Relaxed structures: R-3m NaHF2(11-20) on P63/mmc MoSe2(0001)

3 cells of NaHF2(11-20) on 8 of MoSe2(0001), with [1-100] along [1-100]; the film is strained by −1.5% and −3.5% in the plane and +2.9% along its normal. The learned potential PET-MAD placed the film on the substrate, for up to three pairs of terminations. DFT then relaxed up to 6 Å on each side of the interface, with the rest of the substrate held and the rest of the film rigid, and the same atoms of each slab alone.

The interface (66 F, 33 H, 32 Mo, 33 Na and 64 Se atoms), relaxed in r2SCAN+rVV10:
228
Lattice="0 5.733 0 -13.2399 0 0 0 0 57.6" pbc="T T F"
Se -11.58 0.955 7.037
Se -8.27 0.955 7.037
Se -4.96 0.955 7.037
Se -1.65 0.955 7.037
Se -13.235 3.822 7.037
Se -9.925 3.822 7.037
Se -6.615 3.822 7.037
Se -3.305 3.822 7.037
Mo -13.237 1.91 8.691
Mo -9.927 1.91 8.691
Mo -6.617 1.91 8.691
Mo -3.307 1.91 8.691
Mo -11.582 4.777 8.691
Mo -8.272 4.777 8.691
Mo -4.962 4.777 8.691
Mo -1.652 4.777 8.691
Se -11.582 0.954 10.34
Se -8.272 0.954 10.34
Se -4.962 0.954 10.34
Se -1.653 0.954 10.34
Se -13.237 3.821 10.34
Se -9.928 3.821 10.34
Se -6.617 3.821 10.34
Se -3.307 3.821 10.34
Se -9.93 1.911 13.625
Se -6.62 1.911 13.625
Se -3.31 1.911 13.625
Se 0 1.911 13.625
Se -11.585 4.777 13.625
Se -8.275 4.777 13.625
Se -4.965 4.777 13.625
Se -1.655 4.777 13.625
Mo -11.585 0.956 15.284
Mo -8.275 0.956 15.284
Mo -4.965 0.956 15.284
Mo -1.655 0.956 15.284
Mo -9.93 3.822 15.284
Mo -6.62 3.822 15.284
Mo -3.31 3.822 15.284
Mo 0 3.822 15.284
Se -9.93 1.911 16.944
Se -6.62 1.911 16.944
Se -3.31 1.911 16.944
Se 0 1.911 16.944
Se -11.585 4.777 16.944
Se -8.275 4.777 16.944
Se -4.965 4.777 16.944
Se -1.655 4.777 16.944
Se -11.585 0.956 20.188
Se -8.275 0.956 20.188
Se -4.965 0.956 20.188
Se -1.655 0.956 20.188
Se -9.93 3.822 20.188
Se -6.62 3.822 20.188
Se -3.31 3.822 20.188
Se 0 3.822 20.188
Mo -9.93 1.911 21.847
Mo -6.62 1.911 21.847
Mo -3.31 1.911 21.847
Mo 0 1.911 21.847
Mo -11.585 4.777 21.847
Mo -8.275 4.777 21.847
Mo -4.965 4.777 21.847
Mo -1.655 4.777 21.847
Se -11.585 0.956 23.506
Se -8.275 0.956 23.506
Se -4.965 0.956 23.506
Se -1.655 0.956 23.506
Se -9.93 3.822 23.506
Se -6.62 3.822 23.506
Se -3.31 3.822 23.506
Se 0 3.822 23.506
Se -3.228 1.863 26.748
Se -13.153 1.865 26.752
Se -9.843 1.861 26.764
Se -6.537 1.862 26.762
Se -11.498 4.727 26.758
Se -8.192 4.728 26.759
Se -4.886 4.732 26.753
Se -1.564 4.731 26.756
Mo -11.507 0.904 28.412
Mo -8.186 0.899 28.42
Mo -4.876 0.908 28.414
Mo -1.568 0.916 28.407
Mo -13.149 3.769 28.416
Mo -9.845 3.777 28.42
Mo -6.536 3.775 28.415
Mo -3.226 3.775 28.401
Se -13.158 1.859 30.074
Se -9.846 1.857 30.064
Se -6.529 1.862 30.077
Se -3.221 1.871 30.056
Se -11.501 4.731 30.076
Se -8.188 4.721 30.075
Se -4.872 4.729 30.067
Se -1.572 4.732 30.058
F -4.126 1.135 33.044
H -2.998 1.212 33.016
F -1.868 1.291 32.993
H -11.797 3.334 33.032
F -10.663 3.356 33.028
F -6.311 4.846 33.01
Na -5.225 2.999 33.107
F -12.924 3.304 33.05
H -7.403 5.126 33.086
Na -0.816 5.138 33.118
Na -9.635 1.471 33.189
F -8.485 5.413 33.201
Na -5.229 0.168 34.735
Na -0.798 2.268 34.73
F -12.971 0.309 34.811
H -11.852 0.401 34.834
F -10.728 0.496 34.835
F -6.294 2.117 34.832
F -4.126 3.957 34.773
H -3.01 4.089 34.805
F -1.892 4.218 34.812
Na -9.617 4.293 34.788
H -7.413 2.239 34.867
F -8.532 2.363 34.882
F -4.122 1.141 36.504
H -2.996 1.239 36.511
F -1.87 1.34 36.525
F -12.959 3.153 36.529
H -11.833 3.228 36.53
F -10.707 3.299 36.533
Na -9.626 1.341 36.59
Na -5.184 3.11 36.568
F -6.275 5.049 36.554
F -8.531 5.138 36.584
H -7.404 5.093 36.567
Na -0.797 5.11 36.575
F -12.94 0.313 38.31
H -11.82 0.323 38.312
F -10.701 0.327 38.312
Na -5.201 0.319 38.31
F -8.526 2.224 38.31
H -7.407 2.234 38.312
F -6.288 2.238 38.312
Na -0.788 2.23 38.31
Na -9.615 4.141 38.31
F -4.113 4.135 38.31
H -2.994 4.145 38.312
F -1.875 4.149 38.312
Na -9.615 1.275 40.038
F -4.113 1.268 40.038
H -2.994 1.278 40.039
F -1.875 1.282 40.039
F -12.94 3.179 40.038
H -11.82 3.189 40.039
F -10.701 3.193 40.039
Na -5.201 3.186 40.038
F -8.526 5.09 40.038
H -7.407 5.101 40.039
F -6.288 5.104 40.039
Na -0.788 5.097 40.038
F -12.94 0.313 41.765
H -11.82 0.323 41.767
F -10.701 0.327 41.767
Na -5.201 0.319 41.765
F -8.526 2.224 41.765
H -7.407 2.234 41.767
F -6.288 2.238 41.767
Na -0.788 2.23 41.765
Na -9.615 4.141 41.765
F -4.113 4.135 41.765
H -2.994 4.145 41.767
F -1.875 4.149 41.767
Na -9.615 1.275 43.493
F -4.113 1.268 43.493
H -2.994 1.278 43.494
F -1.875 1.282 43.494
F -12.94 3.179 43.493
H -11.82 3.189 43.494
F -10.701 3.193 43.494
Na -5.201 3.186 43.493
F -8.526 5.09 43.493
H -7.407 5.101 43.494
F -6.288 5.104 43.494
Na -0.788 5.097 43.493
F -12.94 0.313 45.22
H -11.82 0.323 45.222
F -10.701 0.327 45.221
Na -5.201 0.319 45.22
F -8.526 2.224 45.22
H -7.407 2.234 45.222
F -6.288 2.238 45.221
Na -0.788 2.23 45.22
Na -9.615 4.141 45.22
F -4.113 4.135 45.22
H -2.994 4.145 45.222
F -1.875 4.149 45.221
F -4.108 1.231 46.995
Na -9.609 1.274 46.951
H -2.983 1.278 47.009
F -1.856 1.327 47.019
F -12.934 3.142 46.995
H -11.809 3.189 47.009
F -10.683 3.238 47.019
Na -5.195 3.184 46.951
F -8.521 5.053 46.995
H -7.396 5.1 47.009
F -6.27 5.149 47.019
Na -0.782 5.096 46.951
F -12.915 0.29 48.685
H -11.793 0.32 48.69
F -10.67 0.353 48.722
F -8.502 2.201 48.685
H -7.38 2.231 48.69
F -6.257 2.264 48.722
F -4.089 4.112 48.685
H -2.967 4.142 48.69
F -1.843 4.175 48.722
Na -5.171 0.32 48.816
Na -0.758 2.231 48.816
Na -9.584 4.142 48.816
Na -9.561 1.276 50.395
Na -5.148 3.187 50.395
Na -0.735 5.098 50.395
H -2.93 1.279 50.548
F -4.055 1.353 50.497
H -11.757 3.19 50.548
F -12.881 3.264 50.497
H -7.343 5.101 50.548
F -8.468 5.175 50.497
F -1.804 1.21 50.554
F -10.631 3.121 50.554
F -6.217 5.032 50.554

The strained slab of R-3m NaHF2(11-20) alone (66 F, 33 H and 33 Na atoms), relaxed in r2SCAN+rVV10:
132
Lattice="0 5.733 0 -13.2399 0 0 0 0 30.72" pbc="T T F"
F -1.724 1.168 6.555
H -2.847 1.263 6.594
F -10.553 3.117 6.579
H -11.68 3.167 6.598
F -6.134 5.042 6.566
H -7.259 5.103 6.597
Na -9.498 1.262 6.749
F -3.968 1.367 6.68
F -12.805 3.222 6.656
Na -0.666 5.054 6.742
F -8.385 5.17 6.673
Na -5.079 3.191 6.751
Na -5.116 0.322 8.329
Na -0.71 2.193 8.317
Na -9.527 4.133 8.33
H -11.747 0.295 8.448
F -10.624 0.34 8.407
F -6.21 2.263 8.403
F -1.794 4.136 8.403
F -12.868 0.252 8.462
F -8.454 2.183 8.472
H -7.334 2.22 8.451
F -4.04 4.114 8.478
H -2.918 4.123 8.454
H -2.947 1.264 10.135
F -1.82 1.299 10.112
H -11.775 3.171 10.13
F -10.648 3.227 10.114
H -7.361 5.094 10.134
F -6.235 5.142 10.112
F -4.073 1.226 10.163
Na -9.582 1.257 10.191
F -12.899 3.114 10.151
Na -5.168 3.172 10.191
F -8.486 5.041 10.161
Na -0.75 5.064 10.189
F -12.914 0.294 11.921
H -11.794 0.304 11.922
F -10.675 0.308 11.922
Na -5.175 0.301 11.921
F -8.5 2.205 11.921
H -7.381 2.215 11.922
F -6.262 2.219 11.922
Na -0.762 2.212 11.921
Na -9.588 4.123 11.921
F -4.087 4.116 11.921
H -2.968 4.126 11.922
F -1.849 4.13 11.922
F -4.087 1.25 13.648
Na -9.588 1.256 13.648
H -2.968 1.26 13.65
F -1.849 1.264 13.65
F -12.914 3.161 13.648
H -11.794 3.171 13.65
F -10.675 3.175 13.65
Na -5.175 3.167 13.648
F -8.5 5.072 13.648
H -7.381 5.082 13.65
F -6.262 5.086 13.65
Na -0.762 5.078 13.648
F -12.914 0.294 15.376
H -11.794 0.304 15.377
F -10.675 0.308 15.377
Na -5.175 0.301 15.376
F -8.5 2.205 15.376
H -7.381 2.215 15.377
F -6.262 2.219 15.377
Na -0.762 2.212 15.376
Na -9.588 4.123 15.376
F -4.087 4.116 15.376
H -2.968 4.126 15.377
F -1.849 4.13 15.377
F -4.087 1.25 17.103
Na -9.588 1.256 17.103
H -2.968 1.26 17.105
F -1.849 1.264 17.105
F -12.914 3.161 17.103
H -11.794 3.171 17.105
F -10.675 3.175 17.105
Na -5.175 3.167 17.103
F -8.5 5.072 17.103
H -7.381 5.082 17.105
F -6.262 5.086 17.105
Na -0.762 5.078 17.103
F -12.914 0.294 18.831
H -11.794 0.304 18.832
F -10.675 0.308 18.832
Na -5.175 0.301 18.831
F -8.5 2.205 18.831
H -7.381 2.215 18.832
F -6.262 2.219 18.832
Na -0.762 2.212 18.831
Na -9.588 4.123 18.831
F -4.087 4.116 18.831
H -2.968 4.126 18.832
F -1.849 4.13 18.832
F -4.082 1.212 20.605
Na -9.583 1.255 20.562
H -2.957 1.259 20.62
F -1.83 1.308 20.63
F -12.908 3.123 20.605
H -11.783 3.17 20.62
F -10.657 3.219 20.63
Na -5.169 3.166 20.562
F -8.495 5.034 20.605
H -7.37 5.081 20.62
F -6.244 5.13 20.63
Na -0.756 5.077 20.562
F -12.889 0.272 22.296
H -11.767 0.301 22.3
F -10.644 0.335 22.332
F -8.476 2.183 22.296
H -7.354 2.212 22.3
F -6.231 2.246 22.332
F -4.063 4.094 22.296
H -2.94 4.123 22.3
F -1.817 4.157 22.332
Na -5.145 0.302 22.427
Na -0.732 2.213 22.427
Na -9.558 4.124 22.427
Na -9.535 1.258 24.005
Na -5.122 3.169 24.005
Na -0.709 5.08 24.005
F -4.029 1.335 24.107
F -12.855 3.246 24.107
F -8.442 5.157 24.107
F -1.778 1.191 24.165
H -2.904 1.26 24.158
F -10.605 3.102 24.165
H -11.73 3.171 24.158
F -6.191 5.013 24.165
H -7.317 5.082 24.158
